Relaxed structures: Fm-3m LaS(100) on Immm V3B4(001)

1 cell of LaS(100) on 2 of V3B4(001), with [01-1] along [110]; the film is strained by +3.0% and +1.2% in the plane and −0.7% along its normal. The learned potential PET-MAD placed the film on the substrate, for up to three pairs of terminations. DFT then relaxed up to 6 Å on each side of the interface, with the rest of the substrate held and the rest of the film rigid, and the same atoms of each slab alone.

The interface (16 B, 4 La, 4 S and 12 V atoms), relaxed in r2SCAN+rVV10:
36
Lattice="2.9671 3.0219 0 -2.9671 3.0219 0 0 0 35.84" pbc="T T F"
V 0.001 1.509 6.644
V 0.001 4.531 6.644
B -1.482 3.016 7.162
B 1.486 3.016 7.162
B 0 3.021 8.129
B 0 6.042 8.129
V 1.483 1.51 9.029
V 1.483 4.532 9.029
B -0.001 3.02 9.86
B -0.001 6.042 9.86
B -1.484 3.022 10.793
B 1.484 3.022 10.793
V 0 1.511 11.462
V 0 4.533 11.462
V -1.484 3.022 13.102
V 1.484 3.022 13.102
B 0 1.511 13.771
B 0 4.533 13.771
B -1.484 1.515 14.702
B -1.484 4.529 14.702
V 0.001 3.022 15.549
V 2.966 3.022 15.549
B -1.484 1.536 16.442
B -1.484 4.508 16.442
B 0 1.511 17.386
B 0 4.533 17.386
V 1.484 3.022 17.868
V -1.484 3.022 18.023
La 1.48 3.023 20.221
S -1.486 3.023 20.438
S 1.479 3.023 23.161
La -1.489 3.023 23.274
S -1.491 3.022 26.141
La 1.479 3.023 26.152
La -1.492 3.022 28.92
S 1.476 3.022 29.162

The strained slab of Fm-3m LaS(100) alone (4 La and 4 S atoms), relaxed in r2SCAN+rVV10:
8
Lattice="2.9671 3.0219 0 -2.9671 3.0219 0 0 0 22.4" pbc="T T F"
S -1.495 3.017 6.734
La 1.471 3.018 6.975
La -1.493 3.018 9.749
S 1.472 3.017 9.754
S -1.495 3.015 12.645
La 1.475 3.016 12.656
La -1.496 3.016 15.424
S 1.472 3.015 15.666
